Relaxed structures from a DFT study of interstitial Ir in SiO2 (P3221)

They can include metastable forms and reference structures, such as a clean host or a free molecule. Learned potentials proposed many of the starting structures, and made any amorphous part.

A periodic cell (IrO96Si48, charge +1, net moment 2 μB), relaxed in HSE06:
145
Lattice="-12.2981 4.2602 0 -2.4596 -12.7805 0 7.3788 4.2602 10.8321" pbc="T T T"
Si -8.541 2.257 0.02
Si -6.135 -10.574 0.089
Si -6.053 -1.969 0.051
O -11.938 -6.001 0.589
O -7.081 -5.971 0.59
O -9.54 -1.846 0.552
O -11.983 2.496 0.625
O -4.662 -10.332 0.687
O -2.178 -6.044 0.652
O -4.606 -1.724 0.719
O -7.089 2.505 0.677
O -4.648 -6.865 1.036
O -2.116 -10.877 1.101
O -12.003 -2.506 1.134
O -9.513 -6.746 1.162
O -2.13 -2.532 1.151
O -7.075 -2.444 1.21
O -9.531 1.757 1.189
O -4.656 1.717 1.282
Si -6.072 -6.543 1.71
Si -3.552 -10.724 1.781
Si -10.98 -6.51 1.784
Si -1.152 -6.527 1.795
Si -8.578 -2.282 1.762
Si -3.554 -2.232 1.82
Si -10.997 2.009 1.805
Si -6.128 2.012 1.862
O -11.526 -7.885 2.422
O -6.676 -7.885 2.364
O -9.049 -3.656 2.444
O -1.441 0.627 2.445
O -1.648 -7.903 2.462
O -4.088 -3.559 2.537
O -11.509 0.628 2.45
O -6.714 0.639 2.523
O -5.897 -5.448 2.877
O -1.081 -5.398 2.943
O -8.644 -1.116 2.89
O -3.375 -1.046 2.931
O -3.539 -9.63 2.963
O -10.93 -5.403 2.955
O 1.359 -1.12 2.953
O -6.033 3.125 3.024
Si -7.541 -8.478 3.581
Si -2.589 -8.506 3.621
Si -9.996 -4.267 3.603
Si -5.039 -4.306 3.594
Si -0.147 -4.268 3.597
Si -7.733 -0.024 3.602
Si -2.352 0.02 3.595
Si -9.995 4.279 3.589
O -6.085 -3.252 4.232
O -10.926 -3.118 4.236
O -1.082 -3.125 4.239
O -8.463 -7.369 4.281
O -3.53 -7.369 4.257
O -8.579 1.101 4.344
O -3.248 1.246 4.271
O 1.378 1.156 4.251
Ir -5.028 0.189 4.521
O -9.067 3.643 4.746
O -4.044 3.721 4.684
O -1.678 -9.138 4.79
O -9.071 -4.877 4.776
O -4.134 -4.887 4.787
O 0.766 -4.889 4.77
O -6.834 -0.825 4.757
O -1.523 -0.617 4.795
Si -3.611 -6.268 5.43
Si 1.28 -6.273 5.406
Si -8.549 -6.247 5.438
Si -6.223 -2.215 5.432
Si -1.133 -2.05 5.433
Si -8.566 2.291 5.446
Si 1.312 2.262 5.423
Si -3.493 2.426 5.426
O -7.073 2.53 6.005
O -7.091 -6 6.073
O -2.165 -6.024 6.084
O -4.788 -1.859 6.094
O -9.569 -1.753 6.064
O 2.763 2.502 6.072
O -2.093 2.668 6.14
O 0.284 -1.879 6.151
O -2.256 -2.501 6.49
O -4.579 1.872 6.502
O -4.63 -6.76 6.577
O 0.288 -6.786 6.565
O -7.203 -2.701 6.583
O 0.31 1.748 6.583
O -7.088 6.038 6.605
O 2.784 -2.423 6.663
Si -6.081 -6.514 7.221
Si -1.152 -6.527 7.232
Si -8.616 -2.288 7.247
Si -3.672 -2.298 7.206
Si 3.746 1.992 7.243
Si -6.061 2.052 7.164
Si 1.321 -2.274 7.317
Si -1.115 2.027 7.267
O -6.541 0.63 7.745
O -1.726 0.644 7.817
O -4.135 4.87 7.838
O -1.669 -7.9 7.893
O 3.098 -7.868 7.927
O -4.127 -3.681 7.874
O 3.217 0.604 7.865
O 0.888 -3.669 7.991
O 3.897 -5.391 8.34
O -3.586 -1.132 8.307
O -6.012 -5.417 8.401
O -1.057 -5.398 8.376
O 1.331 -1.115 8.437
O -6.004 3.13 8.351
O 3.785 3.076 8.438
O -1.012 3.077 8.477
Si -7.455 0.025 8.938
Si -5.072 -4.279 9.04
Si -2.649 -0.004 8.976
Si -5.064 4.264 9.007
Si 2.226 -8.547 9.093
Si -0.135 -4.286 9.078
Si 2.302 0.012 9.056
Si -0.111 4.266 9.077
O 3.917 -3.088 9.575
O -3.609 1.12 9.611
O -5.993 5.406 9.648
O -5.988 -3.107 9.651
O -1.087 -3.13 9.665
O 1.407 1.17 9.729
O -1.072 5.397 9.699
O 1.275 -7.449 9.78
O -6.487 -0.57 10.078
O -1.719 -0.635 10.13
O -4.146 -4.888 10.208
O 3.252 -0.625 10.194
O -4.139 3.626 10.16
O 5.682 3.63 10.209
O 0.834 3.685 10.248
O 0.714 -4.938 10.284
Si -1.164 -1.99 10.803
Si 3.777 -2.028 10.781
Si -6.012 -1.943 10.766
Si -3.641 2.228 10.782
Si 6.239 2.251 10.818

A periodic cell (IrO96Si48, charge +2, net moment 1 μB), relaxed in HSE06:
145
Lattice="-12.2981 4.2602 0 -2.4596 -12.7805 0 7.3788 4.2602 10.8321" pbc="T T T"
Si -13.425 -6.254 0.011
Si -8.522 -6.256 0.012
Si -3.63 -6.252 0.004
Si -10.987 -2.01 0.038
Si -6.108 -2.001 0.004
Si -6.123 -10.517 0.135
Si -8.496 2.148 0.086
O -4.606 -10.282 0.608
O -7.064 -6.017 0.646
O -2.168 -6.004 0.623
O -4.661 -1.703 0.646
O -11.979 2.556 0.57
O -11.983 -6.013 0.658
O -9.535 -1.778 0.682
O -7.072 2.307 0.792
O -2.163 -11.045 1.112
O -2.21 -2.29 1.054
O -9.529 -6.752 1.172
O -4.619 -6.804 1.15
O -12.011 -2.469 1.193
O -7.078 -2.526 1.176
O -9.583 1.653 1.158
O -4.579 1.847 1.378
Si -3.607 -10.782 1.779
Si -10.977 -6.523 1.827
Si -6.068 -6.534 1.8
Si -1.186 -6.51 1.797
Si -8.525 -2.276 1.831
Si -3.648 -2.18 1.797
Si -11.028 1.992 1.774
Si -6.06 1.964 2
O -11.515 -7.906 2.446
O -1.685 -7.91 2.416
O -4.121 -3.58 2.437
O 0.638 -3.618 2.367
O -1.678 0.604 2.375
O -6.634 -7.892 2.454
O -9.036 -3.648 2.5
O -6.463 0.578 2.718
O -3.53 -9.683 2.947
O 1.373 -1.154 2.925
O -10.904 -5.42 3
O -5.951 -5.412 2.954
O -1.193 -5.388 2.957
O -8.443 -1.144 2.975
O -3.551 -1.107 2.99
O -6.069 3.161 3.078
Si -7.535 -8.49 3.649
Si -2.597 -8.539 3.587
Si -9.997 -4.258 3.637
Si -5.024 -4.268 3.585
Si -0.263 -4.225 3.559
Si -2.589 0.041 3.585
Si -9.998 4.242 3.594
Si -7.545 -0.056 3.734
O -3.536 -7.4 4.233
O -10.962 -3.116 4.242
O -1.161 -3.063 4.207
O 1.346 1.113 4.226
O -3.504 1.207 4.203
O -8.442 -7.331 4.313
O -6.011 -3.199 4.301
O -8.492 1.098 4.318
O -1.661 -9.157 4.745
O -4.074 -4.876 4.737
O 0.68 -4.85 4.707
O -1.639 -0.551 4.745
O -9.079 -4.839 4.848
O -9.077 3.618 4.76
O -4.11 3.696 4.796
O -6.785 -0.778 4.984
Si 1.219 -6.212 5.338
Si -3.561 -6.263 5.364
Si -1.162 -1.952 5.377
Si 1.29 2.231 5.385
Si -8.554 2.258 5.44
Si -3.583 2.293 5.389
Si -8.552 -6.23 5.463
Si -6.157 -2.155 5.498
O -9.592 -1.618 5.918
O -2.118 -6.042 6.026
O 0.291 -1.796 6.044
O 2.763 2.446 6.014
O -7.088 2.506 6.06
O -2.139 2.522 6.051
O -7.092 -5.97 6.156
O -4.788 -1.918 6.268
O -4.571 -6.731 6.549
O -2.198 -2.421 6.518
O -4.604 1.753 6.513
O 0.333 -6.711 6.592
O -7.275 -2.756 6.634
O 2.752 -2.479 6.618
O 0.306 1.754 6.568
O -7.072 6.086 6.661
Si -8.709 -2.055 7.143
Si -6 -6.545 7.204
Si -1.145 -6.511 7.22
Si 1.281 -2.259 7.232
Si -6.04 2.017 7.178
Si -1.147 2.009 7.213
Si 3.714 1.96 7.208
Si -3.582 -2.254 7.285
O -1.632 -7.896 7.874
O 2.874 -7.627 7.904
O 0.789 -3.646 7.893
O -6.526 0.647 7.866
O -1.683 0.645 7.876
O 3.234 0.59 7.876
O -4.048 4.925 7.938
O -3.901 -3.671 8.001
Ir -7.63 -4.217 8.234
O 3.824 -5.255 8.28
O -5.936 3.141 8.326
O -1.112 -5.386 8.371
O -5.879 -5.322 8.368
O -3.539 -1.118 8.411
O 1.322 -1.129 8.383
O -1.076 3.144 8.356
O 3.695 3.11 8.375
Si -0.162 -4.269 9.036
Si 2.272 -0.009 9.035
Si -7.488 0.068 9.006
Si -5.016 4.232 9.038
Si -0.136 4.263 9.014
Si 2.062 -8.523 9.066
Si -4.833 -4.264 9.139
Si -2.591 0.022 9.05
O -5.91 -3.174 9.691
O -1.083 -3.134 9.699
O 3.862 -3.09 9.661
O -3.545 1.134 9.711
O 1.366 1.161 9.662
O -5.992 5.349 9.673
O -1.066 5.419 9.651
O 5.885 3.608 9.823
O 1.226 -7.547 9.961
O -6.598 -0.679 10.119
O 0.75 -4.963 10.178
O -1.653 -0.617 10.193
O 3.196 -0.621 10.205
O -4.103 3.633 10.207
O 0.747 3.642 10.206
O -4.04 -4.931 10.332
Si 6.262 2.249 10.767

A periodic cell (IrO96Si48, charge +3), relaxed in HSE06:
145
Lattice="-12.2981 4.2602 0 -2.4596 -12.7805 0 7.3788 4.2602 10.8321" pbc="T T T"
Si -6.077 -10.518 0.038
Si -8.546 -6.292 0.024
Si -8.497 2.254 0.006
O -4.588 -10.222 0.577
O -7.07 -6.042 0.616
O -2.136 -5.97 0.638
O -9.552 -1.822 0.569
O -12.067 2.389 0.555
O -11.91 -5.899 0.652
O -4.67 -1.745 0.699
O -7.09 2.246 0.833
O -2.087 -10.883 1.107
O -4.592 -6.77 1.117
O -12.004 -2.57 1.128
O -7.085 -2.609 1.092
O -9.584 1.837 1.106
O -9.507 -6.813 1.209
O -2.199 -2.413 1.275
O -4.521 1.825 1.331
Si -3.55 -10.702 1.705
Si -8.529 -2.28 1.706
Si -11.049 1.999 1.738
Si -10.963 -6.488 1.825
Si -6.041 -6.517 1.755
Si -1.148 -6.541 1.782
Si -3.679 -2.234 1.839
Si -5.97 2.096 1.941
O -1.592 0.61 2.239
O -11.582 -7.855 2.414
O -1.751 -7.907 2.385
O -11.47 0.608 2.431
O -6.549 -7.878 2.455
O -9.033 -3.532 2.551
O -4.164 -3.524 2.619
O -8.349 -0.978 2.685
O -5.972 -5.4 2.918
O 1.256 -1.092 2.852
O -3.561 -9.713 2.978
O -1.02 -5.455 2.965
O -10.84 -5.401 3.006
O -3.654 -0.977 3.017
O -6.208 0.733 2.973
O -6.025 3.272 3.017
Si -2.357 0.001 3.462
Si -10.103 4.291 3.522
Si -2.626 -8.528 3.583
Si -7.505 -8.384 3.632
Si -0.089 -4.304 3.585
Si -7.611 0.019 3.627
Si -5.064 -4.338 3.675
Si -9.975 -4.223 3.666
O -1.049 -3.173 4.222
O -3.298 1.169 4.221
O 1.262 1.156 4.187
O -3.594 -7.435 4.26
O -8.377 -7.258 4.333
O -10.963 -3.124 4.298
O -8.516 1.133 4.261
O -6.059 -3.283 4.414
Ir -4.936 0.019 4.514
O -1.514 -0.659 4.613
O -1.66 -9.113 4.729
O -9.21 3.622 4.694
O -4.114 -4.942 4.805
O 0.85 -4.87 4.767
O -9.018 -4.779 4.84
O -6.75 -0.824 4.806
O -4.109 3.677 4.766
Si -3.614 -6.339 5.443
Si 1.312 -6.255 5.444
Si -1.098 -2.048 5.352
Si -8.671 2.303 5.395
Si -3.597 2.336 5.401
Si 1.258 2.263 5.361
Si -8.511 -6.15 5.506
Si -6.209 -2.223 5.566
O -9.492 -1.778 6.049
O -4.713 -1.588 6.01
O 2.711 2.423 6.021
O -7.208 2.589 6.011
O -2.152 -6.108 6.062
O 0.276 -1.793 6.109
O -4.917 1.479 6.054
O -7.068 -5.898 6.176
O -2.365 2.477 6.342
O -2.252 -2.421 6.409
O 0.189 1.792 6.476
O -4.637 -6.808 6.596
O 0.337 -6.702 6.642
O 2.711 -2.532 6.572
O -7.091 6.098 6.614
O -7.119 -2.581 6.789
Si -6.216 1.953 7.087
Si -1.147 -6.54 7.245
Si -3.612 -2.196 7.188
Si 3.714 1.986 7.203
Si -6.052 -6.477 7.289
Si -8.641 -2.281 7.322
Si 1.279 -2.291 7.272
Si -1.147 1.981 7.322
O -6.707 0.563 7.696
O -4.199 -3.566 7.752
O 3.268 0.563 7.818
O -1.618 -7.934 7.899
O 3.082 -7.898 7.921
O 0.773 -3.673 7.911
O -1.584 0.566 7.935
O -4.185 4.952 7.92
O -5.787 2.998 8.196
O -3.54 -1.093 8.329
O -1.148 -5.4 8.39
O 1.381 -1.162 8.411
O 3.677 3.101 8.375
O -5.881 -5.402 8.473
O 3.76 -5.402 8.45
O -1.032 3.097 8.458
Si -0.199 -4.281 9.046
Si -4.942 -4.24 9.049
Si -7.537 -0.001 8.989
Si 2.336 -0.009 9.003
Si -5.09 4.221 9.021
Si 2.17 -8.583 9.061
Si -2.588 -0.007 9.061
Si -0.105 4.265 9.062
O 3.911 -3.063 9.628
O -3.566 1.145 9.595
O 1.425 1.18 9.6
O -5.849 -3.109 9.727
O -1.125 -3.118 9.663
O -6.161 5.214 9.719
O -1.045 5.414 9.672
O 1.283 -7.46 9.805
O -3.899 -4.842 10.138
O -6.486 -0.586 10.054
O 5.608 3.507 10.133
O 0.689 -4.923 10.232
O 3.256 -0.589 10.195
O -4.175 3.608 10.188
O -1.742 -0.648 10.26
O 0.784 3.656 10.264
Si 3.8 -1.973 10.814
Si -5.957 -1.915 10.799
Si -3.648 2.219 10.797
Si 1.293 2.234 10.799
Si 6.135 2.156 10.811

A periodic cell (IrO96Si48, charge -2, net moment 1 μB), relaxed in HSE06:
145
Lattice="-12.2981 4.2602 0 -2.4596 -12.7805 0 7.3788 4.2602 10.8321" pbc="T T T"
Si -3.669 -6.221 0.003
Si -1.226 -2.104 0.022
Si -8.479 -6.071 0.086
Si -6.166 -1.966 0.059
O -4.76 -10.264 0.588
O -2.244 -5.973 0.704
O -9.6 -1.763 0.661
O -2.272 -11.129 0.839
O -12.11 -5.915 0.786
O -4.761 -1.691 0.789
O -7.31 2.562 0.751
O 0.111 -2.058 0.861
O -7.177 -5.722 0.973
O -2.364 -2.637 1.028
O -9.61 -6.688 1.067
O -4.732 -6.718 1.106
O -12.068 -2.477 1.125
O -4.786 1.788 1.121
O -7.167 -2.561 1.177
O -9.524 1.519 1.237
Si -3.66 -10.861 1.596
Si -11.02 -6.493 1.814
Si -1.203 -6.502 1.817
Si -8.611 -2.269 1.819
Si -3.701 -2.304 1.831
Si -10.953 1.865 1.845
Si -6.239 2.028 1.786
Si -6.11 -6.479 1.904
O -1.743 0.543 2.232
O -11.5 -7.898 2.418
O -6.654 -7.916 2.391
O -1.7 -7.906 2.418
O -4.223 -3.685 2.467
O -9.147 -3.631 2.481
O -6.654 0.625 2.475
O 0.879 -3.727 2.655
O -3.459 -9.817 2.8
O 1.416 -1.19 2.942
O -10.904 -5.453 3.044
O -1.102 -5.407 2.987
O -8.53 -1.159 2.976
O -3.461 -1.246 3.027
O -6.061 3.109 2.985
O -5.905 -5.536 3.193
Si -2.637 -8.637 3.506
Si -2.511 -0.041 3.518
Si -7.54 -8.558 3.58
Si -7.574 -0.035 3.608
Si -9.948 4.206 3.562
Si -4.95 -4.36 3.734
Si -10.007 -4.281 3.675
Si -0.157 -4.318 3.715
O -3.73 -7.599 4.085
O -3.423 1.086 4.22
O -8.424 -7.398 4.259
O -1.104 -3.162 4.324
O 1.415 1.045 4.279
O -10.957 -3.19 4.366
O -8.476 1.065 4.355
O -5.827 -3.248 4.485
O -1.416 -0.573 4.571
O -1.704 -9.261 4.658
O -3.867 -5.026 4.722
O -6.613 -0.733 4.695
O -8.948 3.623 4.686
O -4.105 3.575 4.694
O -8.999 -4.888 4.78
O 0.674 -4.989 4.915
Si -3.544 -6.515 5.282
Si -8.488 -6.277 5.413
Si -1.081 -1.936 5.37
Si -3.554 2.218 5.359
Si 1.315 2.207 5.387
Si -8.466 2.278 5.41
Si -6.072 -2.015 5.489
Si 1.249 -6.346 5.551
O -2.023 -6.693 5.724
O -6.983 2.516 5.991
O -2.122 2.506 6.03
O 2.765 2.498 6.037
O -7.042 -6.048 6.056
O -9.564 -1.798 6.11
O 0.366 -1.801 6.053
O -4.709 -1.553 6.192
O -4.574 -6.845 6.477
O -2.208 -2.128 6.487
O -4.565 1.711 6.514
O -7.067 6.008 6.543
O -7.117 -2.499 6.605
O 2.862 -2.336 6.638
O 0.319 1.762 6.576
O 0.333 -6.867 6.753
Si -5.971 -6.472 7.194
Si -1.228 -6.533 7.189
Si 1.377 -2.206 7.249
Si -3.627 -2.108 7.246
Si -6.005 2.013 7.169
Si -1.131 2.042 7.222
Si 3.782 2.01 7.191
Si -8.549 -2.242 7.275
O -3.993 -3.577 7.764
O -6.59 0.677 7.843
O 1.035 -3.59 7.949
O 3.254 0.648 7.859
O -1.668 0.669 7.874
O -4.048 4.956 7.9
O -1.644 -7.883 8.034
O 3.266 -7.858 7.986
Ir -2.053 -4.667 7.96
O -5.831 -5.269 8.213
O 1.339 -1.018 8.348
O -5.899 3.151 8.299
O 3.845 -5.339 8.384
O 3.889 3.102 8.361
O -1.088 3.154 8.37
O -3.506 -1.088 8.489
Si -0.177 -4.144 8.923
Si -7.511 0.057 9.016
Si 2.298 0.073 9.022
Si -5.025 4.312 8.995
Si 2.32 -8.556 9.086
Si -2.587 0.091 9.066
Si -0.235 4.33 9.105
Si -4.876 -4.362 9.205
O -3.341 -4.961 9.541
O -5.666 -2.936 9.504
O -3.572 1.233 9.633
O -6.037 5.401 9.601
O 3.858 -3.067 9.676
O 1.401 1.227 9.691
O -1.269 5.358 9.737
O 1.304 -7.52 9.753
O -0.664 -2.804 9.771
O 0.656 -4.993 10.044
O -6.566 -0.564 10.158
O 3.216 -0.582 10.174
O 5.719 3.582 10.232
O -4.173 3.696 10.214
O -1.662 -0.435 10.276
O 0.639 3.658 10.3
Si -6.033 -1.984 10.728
O -2.731 7.657 10.692
Si 1.157 -6.297 10.789
Si -3.665 2.307 10.831
Si -1.39 6.646 10.795

A periodic cell (IrO96Si48, charge -1), relaxed in HSE06:
145
Lattice="-12.2981 4.2602 0 -2.4596 -12.7805 0 7.3788 4.2602 10.8321" pbc="T T T"
Si -3.649 -6.286 0.041
Si -13.457 -6.208 0.039
Si -11.029 -2.03 0.018
Si -1.273 -2.037 0.1
O -9.574 -1.773 0.648
O -12.073 2.531 0.636
O -7.095 2.654 0.565
O -4.638 -10.248 0.704
O -2.18 -6.061 0.66
O -7.106 -5.997 0.686
O -12.028 -5.894 0.715
O -4.606 -1.893 0.697
O -9.577 -6.739 1.118
O -7.103 -2.497 1.11
O -4.652 1.816 1.137
O -9.571 1.861 1.062
O -2.167 -10.987 1.184
O -4.651 -6.717 1.232
O -12.021 -2.56 1.171
O -2.14 -2.71 1.299
Si -11.016 2.05 1.748
Si -6.119 2.074 1.716
Si -3.623 -10.761 1.834
Si -11.002 -6.474 1.816
Si -1.167 -6.526 1.822
Si -8.54 -2.264 1.786
Si -6.117 -6.495 1.86
Si -3.6 -2.337 1.871
O -6.755 0.693 2.231
O -11.525 -7.879 2.402
O -9.044 -3.645 2.437
O -11.494 0.654 2.39
O -6.639 -7.878 2.495
O -1.7 -7.876 2.509
O -1.654 0.641 2.496
O -4.164 -3.658 2.591
O -1.057 -5.375 2.941
O -8.451 -1.145 2.939
O 1.371 -1.112 2.927
O -6.05 3.115 2.944
O -3.545 -9.653 3.009
O -10.887 -5.406 3.012
O -6.073 -5.378 3.022
O -3.512 -1.145 2.955
Si -7.506 0.034 3.493
Si -7.592 -8.532 3.625
Si -9.936 -4.263 3.635
Si -0.099 -4.243 3.568
Si -2.597 -0.009 3.625
Si -9.974 4.268 3.576
Si -2.615 -8.521 3.665
Si -5.138 -4.265 3.714
O -8.425 1.121 4.241
O 1.417 1.155 4.24
O -8.568 -7.43 4.26
O -3.56 -7.406 4.343
O -10.859 -3.132 4.296
O -1.032 -3.122 4.253
O -3.54 1.112 4.291
O -6.053 -3.123 4.374
O -6.36 -0.52 4.47
O -8.96 -4.918 4.732
O 0.879 -4.861 4.673
O -9.041 3.615 4.714
O -1.658 -9.143 4.8
O -1.654 -0.632 4.777
O -4.203 3.597 4.776
O -4.225 -4.928 4.867
Si -6.001 -1.823 5.347
Si -8.545 -6.302 5.433
Si 1.417 -6.203 5.4
Si -1.119 -2.007 5.411
Si -8.521 2.249 5.386
Si -3.655 2.237 5.437
Si 1.324 2.247 5.423
Si -3.615 -6.274 5.489
O -6.987 -6.295 5.912
O -9.408 -1.624 5.936
O -4.49 -1.648 5.914
O -7.077 2.513 6.044
O -2.156 -5.986 6.081
O 0.328 -1.746 6.06
O -2.209 2.525 6.092
O 2.747 2.482 6.116
O 0.326 -6.604 6.522
O 2.773 -2.496 6.549
O 0.264 1.711 6.515
O -2.121 -2.505 6.577
O -6.989 -1.946 6.57
O -4.654 1.737 6.605
O -7.106 5.97 6.571
O -4.555 -6.774 6.714
Si -3.599 -2.196 7.136
Si -6.07 -6.577 7.196
Si -1.104 -6.473 7.21
Si -8.515 -2.269 7.19
Si 1.326 -2.276 7.211
Si -6.113 2.018 7.237
Si -1.156 2.005 7.2
Si 3.762 1.983 7.279
O 2.536 -7.707 7.525
O -4.228 -3.556 7.731
O -1.601 -7.874 7.84
O 0.787 -3.655 7.832
O 3.244 0.554 7.843
Ir -7.993 -4.371 7.876
O -1.686 0.64 7.862
O -6.686 0.686 7.914
O -4.097 4.925 8.014
O -6.12 -5.266 8.223
O -3.541 -1.126 8.344
O -0.996 3.12 8.349
O -1.082 -5.384 8.4
O 3.715 -5.396 8.399
O 1.393 -1.192 8.401
O -6.018 3.174 8.358
O 3.786 3.013 8.496
Si -5.08 -4.185 8.933
Si 2.358 -8.581 9.039
Si -0.114 -4.26 9.026
Si -7.624 -0.026 9.026
Si -2.616 0.009 9.013
Si 2.33 -0.04 9.025
Si -0.039 4.239 9.001
Si -5.115 4.278 9.091
O 1.402 -7.413 9.719
O 3.754 -3.162 9.738
O -1.038 -3.105 9.671
O -3.56 1.136 9.667
O 1.38 1.088 9.664
O -1 5.318 9.703
O -6.06 5.408 9.722
O -5.876 -3.1 9.772
O -4.114 -4.971 9.931
O 0.905 3.601 10.137
O 0.824 -4.876 10.174
O -6.636 -0.624 10.164
O -1.677 -0.617 10.162
O 3.25 -0.643 10.204
O -4.212 3.609 10.245
O 5.337 3.543 10.509
Si -1.137 6.53 10.746
Si 1.324 -6.275 10.818
Si -1.156 -1.989 10.824
Si 1.345 2.212 10.819

A periodic cell (IrO96Si48, charge +2, net moment 1 μB), relaxed in HSE06:
145
Lattice="-12.2981 4.2602 0 -2.4596 -12.7805 0 7.3788 4.2602 10.8321" pbc="T T T"
Si -8.522 -6.274 0.002
Si -8.531 2.196 0.038
Si -6.078 -10.56 0.064
O -4.598 -10.301 0.636
O -11.897 -5.953 0.603
O -7.054 -6.002 0.605
O -2.14 -6.032 0.618
O -9.515 -1.85 0.561
O -11.99 2.442 0.569
O -4.595 -1.746 0.66
O -7.091 2.3 0.774
O -2.069 -10.846 1.141
O -4.604 -6.811 1.093
O -2.128 -2.528 1.147
O -9.487 -6.767 1.199
O -11.982 -2.496 1.158
O -7.041 -2.495 1.172
O -9.552 1.732 1.187
O -4.565 1.765 1.312
Si -6.041 -6.509 1.748
Si -8.528 -2.294 1.74
Si -3.526 -10.693 1.769
Si -10.956 -6.489 1.802
Si -1.144 -6.514 1.792
Si -3.564 -2.231 1.787
Si -11.024 2.001 1.781
Si -6.02 2.029 1.913
O -11.537 -7.86 2.417
O -6.603 -7.858 2.433
O -1.664 -7.891 2.444
O -1.453 0.647 2.407
O -9.015 -3.615 2.495
O 0.774 -3.625 2.46
O -4.096 -3.537 2.537
O -8.51 -1.065 2.82
O -6.386 0.623 2.8
O -5.929 -5.386 2.899
O -1.099 -5.39 2.947
O 1.323 -1.093 2.895
O -3.445 -1.011 2.887
O -3.56 -9.616 2.968
O -10.891 -5.385 2.975
O -6.012 3.191 3.018
Si -2.38 0.023 3.523
Si -2.604 -8.479 3.611
Si -7.535 -8.412 3.611
Si -5.048 -4.259 3.61
Si -0.173 -4.252 3.601
Si -9.987 -4.232 3.632
Si -7.704 -0.006 3.647
Si -10.043 4.305 3.55
O -3.544 -7.335 4.241
O -6.062 -3.16 4.25
O -10.938 -3.084 4.237
O -1.111 -3.095 4.222
O 1.323 1.182 4.201
O -3.34 1.269 4.157
O -8.452 -7.3 4.294
O -8.567 1.165 4.255
Ir -5.124 0.346 4.512
O -9.135 3.667 4.73
O -1.705 -9.114 4.788
O 0.74 -4.862 4.783
O -9.069 -4.819 4.822
O -4.148 -4.849 4.802
O -1.617 -0.593 4.775
O -4.11 3.738 4.768
O -6.815 -0.737 4.866
Si -3.615 -6.239 5.423
Si 1.261 -6.248 5.414
Si -1.173 -2.022 5.414
Si -8.63 2.317 5.413
Si 1.274 2.27 5.392
Si -3.527 2.405 5.377
Si -8.551 -6.194 5.474
Si -6.215 -2.191 5.501
O -7.142 2.539 6.006
O 2.725 2.476 6.049
O -7.1 -5.956 6.129
O -2.167 -6.007 6.077
O -4.787 -1.784 6.136
O 0.244 -1.822 6.126
O -9.574 -1.729 6.056
O -4.732 1.579 6.223
O -2.207 2.573 6.203
O -2.274 -2.485 6.486
O 0.255 1.736 6.53
O 0.282 -6.767 6.58
O -4.631 -6.746 6.564
O -7.218 -2.682 6.618
O 2.722 -2.474 6.591
O -7.107 6.058 6.607
Si -6.131 1.965 7.111
Si -6.065 -6.498 7.243
Si -1.171 -6.529 7.232
Si -3.671 -2.292 7.236
Si 3.713 1.98 7.222
Si -8.659 -2.296 7.256
Si 1.273 -2.286 7.276
Si -1.134 1.975 7.284
O -6.631 0.572 7.712
O 3.219 0.57 7.825
O -4.107 4.874 7.836
O -1.692 -7.915 7.866
O 3.043 -7.895 7.883
O -4.133 -3.683 7.875
O 0.816 -3.682 7.931
O -1.703 0.587 7.852
O -5.831 3.027 8.25
O -1.091 -5.426 8.406
O 3.835 -5.432 8.388
O -3.575 -1.157 8.364
O 1.341 -1.156 8.42
O 3.719 3.064 8.421
O -5.964 -5.44 8.456
O -1.025 3.052 8.463
Si -7.498 -0.02 8.96
Si -2.628 -0.034 9.026
Si 2.31 -0.02 9.022
Si -5.02 4.222 8.986
Si 2.199 -8.584 9.067
Si -5.015 -4.304 9.083
Si -0.153 -4.3 9.065
Si -0.117 4.242 9.056
O 3.907 -3.114 9.607
O -3.587 1.107 9.631
O -6.024 5.3 9.634
O -5.928 -3.148 9.725
O -1.087 -3.148 9.688
O 1.405 1.143 9.673
O -1.078 5.359 9.699
O 1.292 -7.478 9.804
O -6.473 -0.602 10.051
O 5.683 3.556 10.132
O -4.041 -4.916 10.221
O 0.738 -4.944 10.249
O -1.699 -0.648 10.184
O 3.265 -0.636 10.168
O -4.108 3.61 10.157
O 0.83 3.656 10.225
Si 3.795 -2.021 10.791
Si -5.969 -1.94 10.789
Si -3.62 2.219 10.799
Si 6.229 2.188 10.772
Si 1.338 2.256 10.83
